Relaxed point defects in AlGeTe (P63mc)

Each is one defect in a periodic cell, named by the atoms that it adds and removes. Nearby atoms may have rearranged, and its site needn't be the most stable one. Unless it was free, the lattice is the bulk crystal's, which may come from another functional.

Al in place of one Ge atom (Al65Ge63Te64, charge -1), relaxed in r2SCAN+rVV10:
192
Lattice="16.2317 0 0 8.1159 14.0571 0 0 0 23.6523" pbc="T T T"
Te 4.065 2.348 1.788
Te 8.121 2.346 1.789
Te 12.177 2.349 1.788
Te 16.237 2.346 1.788
Te 6.092 5.86 1.788
Te 10.15 5.86 1.788
Te 14.206 5.861 1.788
Te 18.268 5.861 1.788
Te 8.121 9.375 1.788
Te 12.178 9.374 1.789
Te 16.237 9.374 1.788
Te 20.296 9.374 1.789
Te 10.15 12.886 1.789
Te 14.208 12.889 1.788
Te 18.266 12.889 1.788
Te 22.324 12.887 1.788
Al 0.006 0.002 3.047
Al 4.063 0.004 3.047
Al 8.121 0.003 3.049
Al 12.181 0.005 3.047
Al 2.036 3.517 3.047
Al 10.151 3.518 3.05
Al 14.208 3.518 3.047
Al 4.064 7.031 3.05
Al 8.122 7.031 3.048
Al 12.179 7.031 3.05
Al 16.238 7.03 3.047
Al 6.093 10.546 3.05
Al 10.149 10.545 3.05
Al 14.208 10.545 3.048
Al 18.267 10.545 3.048
Al 6.092 3.518 3.05
Ge 0 0.001 5.5
Ge 4.057 0.001 5.499
Ge 8.117 0.001 5.501
Ge 12.175 0.001 5.499
Ge 2.029 3.515 5.5
Ge 6.087 3.515 5.501
Ge 10.146 3.515 5.501
Ge 14.204 3.515 5.5
Ge 4.059 7.029 5.501
Ge 8.116 7.029 5.499
Ge 12.174 7.029 5.501
Ge 16.232 7.029 5.499
Ge 6.088 10.543 5.501
Ge 10.145 10.543 5.501
Ge 14.203 10.544 5.501
Ge 18.262 10.544 5.501
Ge 2.028 1.169 6.326
Ge 6.086 1.169 6.325
Ge 10.146 1.169 6.326
Ge 14.203 1.17 6.326
Ge 4.057 4.683 6.326
Ge 8.116 4.684 6.325
Ge 12.175 4.684 6.326
Ge 16.232 4.684 6.326
Ge 6.087 8.198 6.325
Ge 10.144 8.198 6.325
Ge 14.203 8.198 6.326
Ge 18.261 8.198 6.326
Ge 8.116 11.713 6.326
Ge 12.173 11.712 6.326
Ge 16.232 11.712 6.327
Ge 20.29 11.713 6.326
Al 2.02 1.166 8.778
Al 6.079 1.166 8.777
Al 10.137 1.166 8.777
Al 14.196 1.166 8.778
Al 4.049 4.679 8.778
Al 8.108 4.68 8.775
Al 12.167 4.679 8.778
Al 16.224 4.678 8.778
Al 6.079 8.195 8.775
Al 10.138 8.194 8.775
Al 14.196 8.194 8.777
Al 18.253 8.194 8.777
Al 8.108 11.71 8.778
Al 12.166 11.709 8.777
Al 16.224 11.709 8.778
Al 20.282 11.709 8.777
Te 4.05 2.336 10.039
Te 8.108 2.338 10.038
Te 12.165 2.336 10.039
Te 16.224 2.337 10.042
Te 6.08 5.852 10.035
Te 10.136 5.852 10.036
Te 14.195 5.851 10.039
Te 18.252 5.852 10.039
Te 8.108 9.364 10.035
Te 12.166 9.365 10.038
Te 16.224 9.365 10.04
Te 20.282 9.365 10.038
Te 10.138 12.879 10.039
Te 14.194 12.88 10.04
Te 18.253 12.88 10.04
Te 22.31 12.88 10.039
Te 2.013 1.179 13.623
Te 6.077 1.167 13.614
Te 10.137 1.167 13.618
Te 14.199 1.179 13.618
Te 4.072 4.699 13.568
Te 8.108 4.685 13.619
Te 12.149 4.7 13.569
Te 16.222 4.679 13.622
Te 6.078 8.205 13.621
Te 10.142 8.206 13.621
Te 14.202 8.204 13.618
Te 18.247 8.208 13.616
Te 8.109 11.696 13.569
Te 12.171 11.72 13.616
Te 16.223 11.717 13.622
Te 20.274 11.723 13.614
Al 4.036 0.009 14.878
Al 8.105 0.006 14.88
Al 12.177 0.01 14.881
Al 2.053 3.538 14.886
Al 6.069 3.517 14.871
Al 10.147 3.519 14.869
Al 14.161 3.534 14.889
Al 8.109 7.031 14.873
Al 12.17 7.021 14.873
Al 16.226 7.017 14.88
Al 20.277 7.023 14.87
Al 14.191 10.543 14.882
Al 18.255 10.545 14.882
Al 10.13 10.555 14.873
Al 22.315 10.557 14.868
Al 8.103 14.024 14.884
Ge 4.037 0.014 17.33
Ge 8.105 0.006 17.332
Ge 12.171 0.011 17.334
Ge 16.218 0.009 17.321
Ge 6.08 3.516 17.326
Ge 10.144 3.515 17.324
Ge 14.195 3.516 17.325
Ge 18.261 3.526 17.322
Ge 8.113 7.036 17.326
Ge 12.179 7.033 17.329
Ge 16.23 7.024 17.331
Ge 20.281 7.039 17.325
Ge 10.141 10.56 17.329
Ge 14.197 10.55 17.334
Ge 18.251 10.55 17.334
Ge 22.31 10.557 17.324
Ge 4.05 2.368 18.148
Ge 8.112 2.36 18.133
Ge 12.172 2.365 18.149
Al 16.233 2.356 18.134
Ge 6.083 5.867 18.144
Ge 10.144 5.865 18.143
Ge 14.193 5.852 18.145
Ge 18.272 5.857 18.147
Ge 8.111 9.384 18.144
Ge 12.161 9.376 18.131
Ge 20.292 9.38 18.133
Ge 10.119 12.897 18.147
Ge 14.185 12.9 18.149
Ge 22.324 12.892 18.145
Ge 16.225 9.372 18.152
Ge 18.256 12.899 18.151
Al 4.036 2.343 20.607
Al 12.205 2.342 20.607
Al 8.118 2.354 20.586
Al 16.239 2.357 20.647
Al 14.229 5.849 20.603
Al 6.086 5.863 20.596
Al 10.155 5.864 20.596
Al 18.247 5.851 20.606
Al 8.119 9.39 20.596
Al 12.176 9.384 20.585
Al 16.236 9.381 20.604
Al 20.294 9.381 20.586
Al 10.143 12.926 20.605
Al 14.203 12.897 20.602
Al 18.262 12.896 20.603
Al 22.323 12.926 20.603
Te 14.198 8.211 21.85
Te 2.059 1.168 21.947
Te 6.095 1.188 21.853
Te 10.143 1.189 21.852
Te 14.186 1.168 21.942
Te 4.065 4.696 21.866
Te 8.121 4.696 21.855
Te 12.178 4.696 21.863
Te 16.238 4.731 21.944
Te 6.09 8.211 21.855
Te 10.149 8.211 21.854
Te 18.272 8.211 21.854
Te 8.116 11.729 21.861
Te 12.173 11.72 21.853
Te 16.233 11.726 21.864
Te 20.294 11.718 21.852
